Relaxed structures from a DFT study of the bcc Mo(110) / 28.3 O atoms per nm² / bcc W(110) junction

They can include metastable forms and reference structures, such as a clean host or a free molecule. Learned potentials proposed many of the starting structures, and made any amorphous part.

The stack (Mo42O16W40), relaxed in r2SCAN under constraints:
98
Lattice="7.7401 0 0 2.58 7.2975 0 0 0 37" pbc="T T F"
Mo 3.87 0 6.5
Mo 1.29 0.912 6.5
Mo 6.45 1.824 6.5
Mo 3.87 2.737 6.5
Mo 1.29 3.649 6.5
Mo 6.45 4.561 6.5
Mo 3.87 5.473 6.5
Mo 9.03 6.385 6.5
Mo 0 0 8.722
Mo 5.16 0.912 8.722
Mo 2.58 1.824 8.722
Mo 7.74 2.737 8.722
Mo 5.16 3.649 8.722
Mo 2.58 4.561 8.722
Mo 7.74 5.473 8.722
Mo 5.16 6.385 8.722
Mo 1.29 0.913 10.943
Mo 6.449 1.819 10.934
Mo 3.867 2.732 10.941
Mo 1.291 3.645 10.945
Mo 6.45 4.559 10.931
Mo 3.87 5.473 10.934
Mo 9.031 6.381 10.938
Mo 6.449 7.295 10.934
Mo 5.182 0.871 13.183
Mo 2.611 1.786 13.193
Mo 7.766 2.706 13.177
Mo 5.176 3.614 13.161
Mo 2.603 4.532 13.18
Mo 7.763 5.451 13.18
Mo 5.195 6.365 13.174
Mo 2.614 7.267 13.181
Mo 6.48 4.413 15.348
Mo 1.38 0.799 15.435
Mo 6.491 1.66 15.397
Mo 3.952 2.601 15.413
Mo 1.371 3.536 15.382
Mo 3.986 5.372 15.405
Mo 9.146 6.285 15.433
Mo 6.537 7.161 15.495
O 7.456 0.41 16.594
O 4.871 1.294 16.615
O 7.367 3.108 16.634
O 4.876 4.048 16.595
O 4.891 6.786 16.616
O 2.406 5.059 16.716
O 7.507 5.744 16.728
O 2.28 2.381 16.795
Mo 2.055 3.838 18.268
Mo 7.691 4.301 18.258
O 7.45 5.763 19.811
O 2.255 2.37 19.871
O 7.348 3.09 19.882
O 2.368 5.025 19.949
O 7.451 0.434 19.986
O 4.856 1.349 19.966
O 4.864 4.087 19.984
O 4.873 6.838 19.969
W 3.204 0.981 21.129
W 5.785 0.05 21.175
W 8.34 1.869 21.178
W 5.758 2.774 21.201
W 3.245 3.726 21.249
W 8.364 4.611 21.221
W 5.79 5.538 21.193
W 3.242 6.476 21.206
W 7.133 0.873 23.431
W 4.551 1.778 23.437
W 1.979 2.693 23.434
W 7.139 3.607 23.436
W 1.982 5.437 23.437
W 7.137 6.352 23.426
W 4.563 7.269 23.432
W 4.567 4.526 23.452
W 3.289 0.85 25.695
W 0.708 1.763 25.693
W 5.868 2.672 25.697
W 3.289 3.587 25.698
W 8.449 4.499 25.689
W 5.873 5.412 25.692
W 3.291 6.325 25.696
W 8.449 7.232 25.689
W 7.162 0.844 27.938
W 4.582 1.756 27.938
W 2.002 2.668 27.938
W 7.162 3.581 27.938
W 4.582 4.493 27.938
W 2.002 5.405 27.938
W 7.162 6.317 27.938
W 4.582 7.229 27.938
W 3.292 0.844 30.184
W 0.712 1.756 30.184
W 5.872 2.668 30.184
W 3.292 3.581 30.184
W 8.452 4.493 30.184
W 5.872 5.405 30.184
W 3.292 6.317 30.184
W 8.452 7.229 30.184

The stack (Mo42O16W40), relaxed in r2SCAN under constraints:
98
Lattice="7.7401 0 0 2.58 7.2975 0 0 0 37" pbc="T T F"
Mo 3.87 0 6.5
Mo 1.29 0.912 6.5
Mo 6.45 1.824 6.5
Mo 3.87 2.737 6.5
Mo 1.29 3.649 6.5
Mo 6.45 4.561 6.5
Mo 3.87 5.473 6.5
Mo 9.03 6.385 6.5
Mo 0 0 8.722
Mo 5.16 0.912 8.722
Mo 2.58 1.824 8.722
Mo 7.74 2.737 8.722
Mo 5.16 3.649 8.722
Mo 2.58 4.561 8.722
Mo 7.74 5.473 8.722
Mo 5.16 6.385 8.722
Mo 3.871 0 10.943
Mo 1.29 0.912 10.933
Mo 6.445 1.824 10.942
Mo 3.868 2.737 10.934
Mo 9.029 3.65 10.932
Mo 6.445 4.562 10.935
Mo 3.868 5.475 10.938
Mo 9.026 6.387 10.945
Mo 7.719 0.03 13.178
Mo 5.132 0.955 13.193
Mo 2.573 1.863 13.174
Mo 7.713 2.764 13.162
Mo 5.127 3.684 13.184
Mo 2.566 4.59 13.18
Mo 7.717 5.507 13.177
Mo 5.142 6.428 13.18
Mo 3.795 0.123 15.435
Mo 1.241 1.062 15.401
Mo 6.353 1.95 15.41
Mo 8.904 3.729 15.352
Mo 6.316 4.66 15.4
Mo 3.817 5.616 15.431
Mo 8.954 6.501 15.377
Mo 3.775 2.871 15.498
O 2.872 1.441 16.616
O 8.025 2.335 16.595
O 5.431 3.251 16.616
O 7.976 5.001 16.643
O 5.452 5.984 16.596
O 2.762 4.256 16.739
O 2.986 6.972 16.699
O 5.579 0.446 16.78
Mo 9.208 4.913 18.264
Mo 9.464 7.049 18.267
O 5.574 0.463 19.83
O 2.773 4.234 19.868
O 7.981 5.012 19.944
O 2.968 6.968 19.906
O 2.869 1.438 19.973
O 8.025 2.34 19.99
O 5.43 3.252 19.974
O 5.444 5.986 19.992
W 3.767 2.877 21.133
W 3.785 0.129 21.181
W 1.228 1.067 21.212
W 6.349 1.956 21.202
W 6.317 4.67 21.209
W 3.797 5.621 21.187
W 8.942 6.514 21.233
W 8.904 3.751 21.25
W 7.718 0.039 23.443
W 5.131 0.957 23.433
W 2.565 1.868 23.444
W 5.125 3.687 23.438
W 2.559 4.598 23.44
W 7.711 5.51 23.444
W 5.137 6.429 23.438
W 7.709 2.77 23.457
W 3.863 0.011 25.696
W 1.282 0.923 25.703
W 6.437 1.833 25.698
W 3.86 2.749 25.702
W 9.02 3.66 25.704
W 6.437 4.572 25.703
W 3.86 5.486 25.699
W 9.019 6.396 25.696
W 7.734 0.007 27.945
W 5.154 0.919 27.945
W 2.574 1.831 27.945
W 7.734 2.743 27.945
W 5.154 3.656 27.945
W 2.574 4.568 27.945
W 7.734 5.48 27.945
W 5.154 6.392 27.945
W 3.864 0.007 30.191
W 1.284 0.919 30.191
W 6.444 1.831 30.191
W 3.864 2.743 30.191
W 9.024 3.656 30.191
W 6.444 4.568 30.191
W 3.864 5.48 30.191
W 9.024 6.392 30.191

The stack (Mo42O16W40), relaxed in r2SCAN under constraints:
98
Lattice="7.7401 0 0 2.58 7.2975 0 0 0 37" pbc="T T F"
Mo 3.87 0 6.5
Mo 1.29 0.912 6.5
Mo 6.45 1.824 6.5
Mo 3.87 2.737 6.5
Mo 1.29 3.649 6.5
Mo 6.45 4.561 6.5
Mo 3.87 5.473 6.5
Mo 9.03 6.385 6.5
Mo 0 0 8.722
Mo 5.16 0.912 8.722
Mo 2.58 1.824 8.722
Mo 7.74 2.737 8.722
Mo 5.16 3.649 8.722
Mo 2.58 4.561 8.722
Mo 7.74 5.473 8.722
Mo 5.16 6.385 8.722
Mo 3.872 0 10.943
Mo 1.291 0.912 10.933
Mo 6.445 1.824 10.941
Mo 3.868 2.737 10.934
Mo 9.029 3.65 10.932
Mo 6.444 4.562 10.934
Mo 3.868 5.475 10.938
Mo 9.026 6.387 10.946
Mo 7.72 0.03 13.179
Mo 5.132 0.954 13.194
Mo 2.573 1.863 13.174
Mo 7.712 2.763 13.161
Mo 5.127 3.684 13.184
Mo 2.567 4.589 13.179
Mo 7.718 5.508 13.177
Mo 5.142 6.428 13.181
Mo 8.907 3.729 15.347
Mo 3.796 0.125 15.435
Mo 1.238 1.059 15.405
Mo 6.355 1.951 15.412
Mo 6.314 4.658 15.397
Mo 3.819 5.62 15.433
Mo 8.955 6.503 15.38
Mo 3.775 2.868 15.496
O 2.873 1.44 16.616
O 8.026 2.339 16.595
O 5.429 3.252 16.614
O 7.971 5.001 16.634
O 5.456 5.983 16.595
O 2.762 4.255 16.728
O 2.995 6.97 16.716
O 5.59 0.447 16.793
Mo 9.203 4.908 18.259
Mo 9.467 7.047 18.268
O 2.759 4.195 19.813
O 5.571 0.428 19.871
O 7.948 4.99 19.883
O 2.949 6.946 19.95
O 2.915 1.407 19.969
O 8.058 2.316 19.984
O 5.474 3.222 19.967
O 5.476 5.973 19.987
W 4.576 1.786 21.129
W 7.179 0.91 21.25
W 1.993 2.704 21.194
W 7.118 3.595 21.202
W 4.559 4.529 21.176
W 1.979 5.44 21.223
W 7.126 6.333 21.178
W 4.609 7.288 21.207
W 5.785 0.062 23.435
W 3.22 0.973 23.433
W 5.779 2.792 23.438
W 3.213 3.704 23.427
W 8.366 4.622 23.436
W 5.787 5.528 23.432
W 3.212 6.447 23.438
W 8.375 1.891 23.453
W 1.907 0.088 25.697
W 7.064 1 25.698
W 4.484 1.912 25.696
W 1.907 2.827 25.693
W 7.062 3.737 25.697
W 4.481 4.649 25.69
W 9.645 5.561 25.69
W 7.064 6.472 25.694
W 5.77 0.092 27.939
W 3.19 1.005 27.939
W 8.35 1.917 27.939
W 5.77 2.829 27.939
W 3.19 3.741 27.939
W 8.35 4.653 27.939
W 5.77 5.566 27.939
W 3.19 6.478 27.939
W 1.9 0.092 30.185
W 7.06 1.005 30.185
W 4.48 1.917 30.185
W 1.9 2.829 30.185
W 7.06 3.741 30.185
W 4.48 4.653 30.185
W 9.64 5.566 30.185
W 7.06 6.478 30.185

The stack (Mo45O16W40), relaxed in r2SCAN under constraints:
101
Lattice="7.7401 0 0 2.58 7.2975 0 0 0 37" pbc="T T F"
Mo 3.87 0 6.5
Mo 1.29 0.912 6.5
Mo 6.45 1.824 6.5
Mo 3.87 2.737 6.5
Mo 1.29 3.649 6.5
Mo 6.45 4.561 6.5
Mo 3.87 5.473 6.5
Mo 9.03 6.385 6.5
Mo 0 0 8.722
Mo 5.16 0.912 8.722
Mo 2.58 1.824 8.722
Mo 7.74 2.737 8.722
Mo 5.16 3.649 8.722
Mo 2.58 4.561 8.722
Mo 7.74 5.473 8.722
Mo 5.16 6.385 8.722
Mo 1.289 0.915 10.938
Mo 6.448 1.829 10.933
Mo 3.875 2.732 10.942
Mo 1.291 3.645 10.945
Mo 6.453 4.556 10.94
Mo 3.872 5.472 10.941
Mo 9.026 6.387 10.937
Mo 6.455 7.295 10.946
Mo 0 0 13.144
Mo 5.171 0.891 13.203
Mo 2.596 1.793 13.189
Mo 7.755 2.721 13.202
Mo 5.192 3.603 13.187
Mo 2.606 4.525 13.153
Mo 7.764 5.448 13.189
Mo 5.187 6.346 13.153
Mo 3.937 5.372 15.226
Mo 1.411 0.801 15.309
Mo 9.095 6.232 15.312
Mo 3.882 2.597 15.435
Mo 6.577 4.505 15.438
Mo 6.504 1.749 15.486
Mo 1.316 3.489 15.462
Mo 6.59 7.218 15.461
O 4.788 4.171 16.615
O 4.81 1.347 16.668
O 7.445 3.211 16.671
O 2.095 2.108 16.782
O 2.344 5.073 16.803
O 7.631 6.023 16.783
O 4.752 6.775 16.8
O 7.387 0.493 16.858
Mo 1.195 0.601 18.245
Mo 3.983 5.309 18.22
Mo 9.35 6.37 18.247
O 5.743 2.82 18.494
O 3.412 3.792 19.41
O 5.604 5.343 19.411
O 5.671 0.24 19.454
O 2.806 0.902 19.463
Mo 4.467 1.896 19.455
O 8.199 2.026 19.453
Mo 7.043 3.711 19.454
O 8.532 4.948 19.462
O 3.099 6.559 19.623
W 3.165 3.761 21.429
W 5.716 5.564 21.424
W 5.653 0.228 21.483
W 3.021 1.021 21.54
W 8.216 2.04 21.487
W 8.347 4.785 21.54
W 5.692 2.892 21.662
W 3.104 6.552 21.65
W 1.818 0.158 23.778
W 6.976 1.077 23.806
W 4.376 1.978 23.803
W 1.817 2.9 23.776
W 6.992 3.828 23.803
W 4.399 4.719 23.775
W 9.56 5.634 23.778
W 6.976 6.549 23.779
W 5.688 0.157 26.013
W 3.107 1.074 26.031
W 8.272 1.984 26.012
W 5.686 2.9 26.025
W 3.104 3.815 26.012
W 8.267 4.723 26.03
W 5.684 5.639 26.013
W 3.109 6.544 26.034
W 1.818 0.161 28.271
W 6.978 1.074 28.271
W 4.398 1.986 28.271
W 1.818 2.898 28.271
W 6.978 3.81 28.271
W 4.398 4.722 28.271
W 9.558 5.634 28.271
W 6.978 6.547 28.271
W 5.688 0.161 30.517
W 3.108 1.074 30.517
W 8.268 1.986 30.517
W 5.688 2.898 30.517
W 3.108 3.81 30.517
W 8.268 4.722 30.517
W 5.688 5.634 30.517
W 3.108 6.547 30.517

The stack (Mo42O16W40), relaxed in r2SCAN under constraints:
98
Lattice="7.7401 0 0 2.58 7.2975 0 0 0 37" pbc="T T F"
Mo 3.87 0 6.5
Mo 1.29 0.912 6.5
Mo 6.45 1.824 6.5
Mo 3.87 2.737 6.5
Mo 1.29 3.649 6.5
Mo 6.45 4.561 6.5
Mo 3.87 5.473 6.5
Mo 9.03 6.385 6.5
Mo 0 0 8.722
Mo 5.16 0.912 8.722
Mo 2.58 1.824 8.722
Mo 7.74 2.737 8.722
Mo 5.16 3.649 8.722
Mo 2.58 4.561 8.722
Mo 7.74 5.473 8.722
Mo 5.16 6.385 8.722
Mo 3.869 0.006 10.934
Mo 1.29 0.91 10.935
Mo 6.456 1.826 10.942
Mo 3.868 2.735 10.938
Mo 1.294 3.642 10.943
Mo 6.451 4.562 10.937
Mo 3.871 5.469 10.937
Mo 9.031 6.384 10.939
Mo 7.771 5.443 13.149
Mo 5.183 0.896 13.17
Mo 2.611 1.796 13.206
Mo 7.769 2.694 13.177
Mo 5.173 3.621 13.173
Mo 2.601 4.527 13.19
Mo 5.164 6.362 13.158
Mo 2.607 7.27 13.184
Mo 6.481 4.399 15.289
Mo 6.555 7.158 15.329
Mo 6.489 1.686 15.448
Mo 1.386 3.555 15.418
Mo 9.157 6.291 15.397
Mo 1.347 0.816 15.458
Mo 3.942 2.618 15.481
Mo 3.963 5.37 15.455
O 7.454 0.418 16.617
O 2.278 2.227 16.61
O 2.309 4.975 16.592
O 7.418 3.244 16.7
O 4.91 6.833 16.705
O 4.756 1.215 16.751
O 4.971 4.15 16.756
O 7.526 5.916 16.807
Mo 6.551 4.572 18.054
Mo 6.435 7.042 18.086
O 5.474 5.684 19.417
O 5.449 0.169 19.475
O 2.989 1.085 19.504
O 5.643 3.071 19.473
O 8.085 4.778 19.513
O 8.124 2.079 19.593
O 2.954 3.89 19.584
O 2.941 6.63 19.601
W 1.286 0.761 20.804
W 6.462 1.701 20.763
W 3.901 2.623 20.786
W 1.309 3.504 20.778
W 3.835 5.325 20.819
W 9.026 6.252 20.781
W 6.434 4.452 20.878
W 6.484 7.201 20.908
W 7.799 2.509 23.029
W 2.641 4.331 23.05
W 2.644 7.071 23.045
W 5.235 0.688 23.061
W 2.641 1.604 23.051
W 5.221 3.414 23.062
W 7.816 5.245 23.069
W 5.216 6.156 23.077
W 1.373 0.666 25.307
W 6.536 1.575 25.312
W 3.951 2.483 25.31
W 1.372 3.399 25.312
W 6.535 4.307 25.314
W 3.952 5.221 25.314
W 9.115 6.137 25.313
W 6.533 7.045 25.314
W 5.245 0.656 27.557
W 2.665 1.569 27.557
W 7.825 2.481 27.557
W 5.245 3.393 27.557
W 2.665 4.305 27.557
W 7.825 5.217 27.557
W 5.245 6.129 27.557
W 2.665 7.042 27.557
W 1.375 0.656 29.803
W 6.535 1.569 29.803
W 3.955 2.481 29.803
W 1.375 3.393 29.803
W 6.535 4.305 29.803
W 3.955 5.217 29.803
W 9.116 6.129 29.803
W 6.535 7.042 29.803

The stack (Mo42O16W40), relaxed in r2SCAN under constraints:
98
Lattice="7.7401 0 0 2.58 7.2975 0 0 0 37" pbc="T T F"
Mo 3.87 0 6.5
Mo 1.29 0.912 6.5
Mo 6.45 1.824 6.5
Mo 3.87 2.737 6.5
Mo 1.29 3.649 6.5
Mo 6.45 4.561 6.5
Mo 3.87 5.473 6.5
Mo 9.03 6.385 6.5
Mo 0 0 8.722
Mo 5.16 0.912 8.722
Mo 2.58 1.824 8.722
Mo 7.74 2.737 8.722
Mo 5.16 3.649 8.722
Mo 2.58 4.561 8.722
Mo 7.74 5.473 8.722
Mo 5.16 6.385 8.722
Mo 1.294 0.905 10.942
Mo 6.452 1.824 10.936
Mo 3.871 2.732 10.934
Mo 1.291 3.649 10.938
Mo 6.45 4.566 10.935
Mo 3.871 5.471 10.934
Mo 9.037 6.387 10.941
Mo 6.449 7.294 10.937
Mo 5.17 0.883 13.169
Mo 2.601 1.791 13.186
Mo 7.769 2.708 13.152
Mo 5.164 3.624 13.155
Mo 2.607 4.533 13.18
Mo 7.765 5.457 13.17
Mo 5.19 6.354 13.207
Mo 2.609 7.258 13.176
Mo 6.466 1.66 15.297
Mo 6.556 4.426 15.349
Mo 1.387 0.823 15.415
Mo 3.967 2.645 15.445
Mo 1.419 3.555 15.392
Mo 9.066 6.246 15.445
Mo 3.923 5.382 15.456
Mo 6.519 7.182 15.478
O 2.314 2.238 16.581
O 2.292 4.981 16.613
O 4.857 6.788 16.607
O 7.425 0.51 16.7
O 4.889 4.094 16.71
O 7.346 5.785 16.749
O 4.948 1.412 16.755
O 7.58 3.208 16.822
Mo 6.533 1.826 18.017
Mo 6.43 4.28 18.057
O 5.705 0.446 19.338
O 5.548 2.975 19.436
O 2.858 0.886 19.629
O 7.993 1.846 19.571
O 2.833 3.648 19.649
O 7.905 4.592 19.587
O 5.473 5.461 19.596
O 2.865 6.368 19.655
W 4.494 1.213 20.824
W 1.908 4.965 20.847
W 4.503 6.768 20.832
W 7.083 0.379 20.865
W 1.956 2.196 20.855
W 7.112 3.097 20.943
W 4.454 3.977 20.872
W 7.06 5.838 20.962
W 3.165 0.475 23.108
W 0.6 1.368 23.117
W 5.748 2.277 23.106
W 3.173 3.202 23.104
W 8.338 4.107 23.131
W 5.747 5.027 23.096
W 3.172 5.935 23.104
W 8.334 6.852 23.127
W 7.019 0.481 25.367
W 4.438 1.394 25.366
W 1.857 2.298 25.371
W 7.017 3.222 25.362
W 4.439 4.125 25.374
W 1.864 5.038 25.37
W 7.021 5.957 25.368
W 4.443 6.858 25.365
W 3.15 0.485 27.615
W 0.57 1.398 27.615
W 5.73 2.31 27.615
W 3.15 3.222 27.615
W 8.31 4.134 27.615
W 5.73 5.046 27.615
W 3.15 5.958 27.615
W 8.31 6.871 27.615
W 7.02 0.485 29.861
W 4.44 1.398 29.861
W 1.86 2.31 29.861
W 7.02 3.222 29.861
W 4.44 4.134 29.861
W 1.86 5.046 29.861
W 7.02 5.958 29.861
W 4.44 6.871 29.861

The stack (Mo41O16W41), relaxed in r2SCAN under constraints:
98
Lattice="7.7401 0 0 2.58 7.2975 0 0 0 37" pbc="T T F"
Mo 3.87 0 6.5
Mo 1.29 0.912 6.5
Mo 6.45 1.824 6.5
Mo 3.87 2.737 6.5
Mo 1.29 3.649 6.5
Mo 6.45 4.561 6.5
Mo 3.87 5.473 6.5
Mo 9.03 6.385 6.5
Mo 0 0 8.722
Mo 5.16 0.912 8.722
Mo 2.58 1.824 8.722
Mo 7.74 2.737 8.722
Mo 5.16 3.649 8.722
Mo 2.58 4.561 8.722
Mo 7.74 5.473 8.722
Mo 5.16 6.385 8.722
Mo 1.291 0.912 10.936
Mo 6.444 1.826 10.937
Mo 3.878 2.74 10.939
Mo 1.293 3.645 10.938
Mo 6.455 4.561 10.932
Mo 3.876 5.468 10.946
Mo 9.031 6.388 10.938
Mo 6.446 7.292 10.943
Mo 5.168 0.882 13.172
Mo 2.602 1.805 13.169
Mo 7.76 2.728 13.157
Mo 5.176 3.609 13.212
Mo 2.601 4.536 13.188
Mo 7.755 5.442 13.184
Mo 5.189 6.343 13.169
Mo 2.593 7.265 13.155
Mo 1.446 0.85 15.261
Mo 6.531 1.678 15.365
Mo 3.907 5.358 15.411
Mo 9.069 6.235 15.4
Mo 3.968 2.643 15.463
Mo 1.329 3.524 15.459
Mo 6.515 4.493 15.46
Mo 6.559 7.227 15.457
O 4.871 4.082 16.605
O 2.271 4.946 16.587
O 7.431 5.891 16.624
O 7.389 3.149 16.715
O 4.745 6.871 16.734
O 4.979 1.389 16.753
O 2.08 2.169 16.821
O 7.346 0.303 16.864
W 1.254 0.835 18.046
Mo 6.705 1.766 18.075
O 2.806 1.169 19.299
O 8.259 2.158 19.429
O 5.988 0.49 19.645
O 5.976 3.08 19.634
O 3.388 6.782 19.567
O 3.437 4.013 19.652
O 8.573 4.961 19.676
O 6.008 5.839 19.686
W 2.611 2.571 20.847
W 7.737 3.529 20.898
W 5.079 4.427 20.866
W 2.493 5.284 20.885
W 7.643 6.267 20.881
W 5.1 7.175 20.888
W 7.686 0.739 20.974
W 5.118 1.715 21.023
W 1.178 1.746 23.135
W 6.327 2.665 23.133
W 3.735 3.586 23.144
W 8.902 4.478 23.131
W 6.325 5.397 23.133
W 3.747 6.298 23.142
W 3.738 0.833 23.167
W 8.91 7.211 23.164
W 7.602 0.864 25.392
W 5.021 1.771 25.401
W 2.443 2.687 25.397
W 7.609 3.597 25.403
W 5.03 4.503 25.392
W 2.45 5.422 25.4
W 7.607 6.328 25.401
W 5.023 7.246 25.397
W 3.729 0.862 27.645
W 1.149 1.774 27.645
W 6.309 2.686 27.645
W 3.729 3.598 27.645
W 8.889 4.511 27.645
W 6.309 5.423 27.645
W 3.729 6.335 27.645
W 8.889 7.247 27.645
W 7.599 0.862 29.891
W 5.019 1.774 29.891
W 2.439 2.686 29.891
W 7.599 3.598 29.891
W 5.019 4.511 29.891
W 2.439 5.423 29.891
W 7.599 6.335 29.891
W 5.019 7.247 29.891

The stack (Mo42O16W39), relaxed in r2SCAN under constraints:
97
Lattice="7.7401 0 0 2.58 7.2975 0 0 0 37" pbc="T T F"
Mo 3.87 0 6.5
Mo 1.29 0.912 6.5
Mo 6.45 1.824 6.5
Mo 3.87 2.737 6.5
Mo 1.29 3.649 6.5
Mo 6.45 4.561 6.5
Mo 3.87 5.473 6.5
Mo 9.03 6.385 6.5
Mo 0 0 8.722
Mo 5.16 0.912 8.722
Mo 2.58 1.824 8.722
Mo 7.74 2.737 8.722
Mo 5.16 3.649 8.722
Mo 2.58 4.561 8.722
Mo 7.74 5.473 8.722
Mo 5.16 6.385 8.722
Mo 3.87 0 10.943
Mo 1.289 0.911 10.933
Mo 6.444 1.824 10.941
Mo 3.867 2.737 10.933
Mo 9.029 3.648 10.933
Mo 6.444 4.562 10.935
Mo 3.868 5.474 10.938
Mo 9.025 6.388 10.944
Mo 7.72 0.031 13.179
Mo 5.132 0.956 13.195
Mo 2.572 1.862 13.176
Mo 7.713 2.764 13.162
Mo 5.128 3.683 13.185
Mo 2.566 4.593 13.177
Mo 7.716 5.51 13.173
Mo 5.141 6.429 13.181
Mo 8.906 3.731 15.341
Mo 3.8 0.124 15.44
Mo 1.237 1.058 15.407
Mo 6.351 1.94 15.425
Mo 6.313 4.661 15.393
Mo 3.815 5.618 15.429
Mo 8.952 6.511 15.38
Mo 3.775 2.866 15.494
O 2.868 1.439 16.615
O 8.031 2.346 16.59
O 5.428 3.256 16.61
O 7.982 5.014 16.636
O 5.449 5.985 16.592
O 2.771 4.248 16.734
O 2.948 6.955 16.692
O 5.602 0.444 16.801
Mo 9.177 4.841 18.243
Mo 9.476 7.003 18.36
O 7.861 4.686 19.668
O 3.187 6.865 19.672
O 3.028 1.303 19.793
O 8.08 2.137 19.816
O 5.45 3.026 19.789
O 2.782 4.186 19.77
O 5.549 5.843 19.82
O 5.673 0.221 19.854
W 1.337 0.927 21.033
W 6.424 1.764 21.045
W 3.835 2.734 20.972
W 8.921 3.61 21.041
W 6.375 4.499 21.018
W 3.883 5.534 20.985
W 6.521 7.256 21.01
W 2.6 4.487 23.221
W 7.77 5.38 23.214
W 5.198 6.303 23.236
W 2.611 7.206 23.209
W 5.201 0.808 23.254
W 2.62 1.754 23.255
W 7.763 2.641 23.26
W 5.168 3.563 23.253
W 1.33 0.797 25.48
W 6.493 1.713 25.501
W 3.915 2.627 25.499
W 1.332 3.539 25.491
W 6.499 4.456 25.481
W 3.914 5.367 25.486
W 9.075 6.274 25.483
W 6.494 7.188 25.497
W 5.207 0.799 27.737
W 2.627 1.711 27.737
W 7.787 2.623 27.737
W 5.207 3.535 27.737
W 2.627 4.448 27.737
W 7.787 5.36 27.737
W 5.207 6.272 27.737
W 2.627 7.184 27.737
W 1.337 0.799 29.983
W 6.497 1.711 29.983
W 3.917 2.623 29.983
W 1.337 3.535 29.983
W 6.497 4.448 29.983
W 3.917 5.36 29.983
W 9.077 6.272 29.983
W 6.497 7.184 29.983

The stack (Mo43O16W40), relaxed in r2SCAN under constraints:
99
Lattice="7.7401 0 0 2.58 7.2975 0 0 0 37" pbc="T T F"
Mo 3.87 0 6.5
Mo 1.29 0.912 6.5
Mo 6.45 1.824 6.5
Mo 3.87 2.737 6.5
Mo 1.29 3.649 6.5
Mo 6.45 4.561 6.5
Mo 3.87 5.473 6.5
Mo 9.03 6.385 6.5
Mo 0 0 8.722
Mo 5.16 0.912 8.722
Mo 2.58 1.824 8.722
Mo 7.74 2.737 8.722
Mo 5.16 3.649 8.722
Mo 2.58 4.561 8.722
Mo 7.74 5.473 8.722
Mo 5.16 6.385 8.722
Mo 1.287 0.912 10.936
Mo 6.454 1.823 10.94
Mo 3.872 2.731 10.941
Mo 9.029 3.656 10.933
Mo 6.449 4.556 10.94
Mo 3.871 5.475 10.944
Mo 9.023 6.381 10.94
Mo 6.454 7.295 10.941
Mo 2.602 1.806 13.145
Mo 5.18 0.889 13.186
Mo 7.737 2.708 13.175
Mo 5.183 3.63 13.192
Mo 2.599 4.538 13.17
Mo 7.77 5.449 13.194
Mo 5.182 6.337 13.159
Mo 2.591 7.275 13.179
Mo 1.313 0.745 15.262
Mo 1.369 3.536 15.335
Mo 6.582 7.229 15.314
Mo 3.994 2.648 15.431
Mo 3.882 5.319 15.437
Mo 6.552 1.731 15.508
Mo 6.489 4.44 15.451
Mo 9.104 6.284 15.481
O 4.852 4.075 16.638
O 2.316 2.291 16.741
O 7.5 3.206 16.743
O 7.357 5.951 16.727
O 7.6 0.52 16.782
O 4.788 1.282 16.757
O 2.18 4.899 16.761
O 4.823 6.822 16.766
Mo 1.467 0.908 18.104
Mo 1.329 3.472 18.102
Mo 6.418 7.235 18.085
O 5.491 0.25 19.507
O 3.076 1.254 19.514
O 8.152 2.094 19.488
O 2.94 3.923 19.518
O 8.194 4.8 19.529
O 5.64 5.824 19.529
O 3.139 6.798 19.497
O 5.587 3.045 19.615
W 6.449 1.736 20.843
W 3.942 2.713 20.843
W 6.486 4.48 20.827
W 3.932 5.433 20.792
W 9.078 6.329 20.807
W 1.377 3.616 20.936
W 6.491 7.243 20.917
W 1.293 0.846 20.969
W 5.279 0.758 23.108
W 2.704 1.672 23.125
W 7.842 2.584 23.115
W 5.282 3.496 23.093
W 2.704 4.409 23.097
W 7.857 5.323 23.083
W 5.268 6.218 23.103
W 2.691 7.134 23.102
W 1.421 0.732 25.361
W 6.581 1.644 25.356
W 4 2.56 25.359
W 1.419 3.471 25.355
W 6.581 4.384 25.355
W 4 5.297 25.358
W 9.157 6.203 25.354
W 6.583 7.116 25.361
W 5.293 0.73 27.603
W 2.713 1.642 27.603
W 7.873 2.554 27.603
W 5.293 3.466 27.603
W 2.713 4.378 27.603
W 7.873 5.291 27.603
W 5.293 6.203 27.603
W 2.713 7.115 27.603
W 1.423 0.73 29.849
W 6.583 1.642 29.849
W 4.003 2.554 29.849
W 1.423 3.466 29.849
W 6.583 4.378 29.849
W 4.003 5.291 29.849
W 9.163 6.203 29.849
W 6.583 7.115 29.849
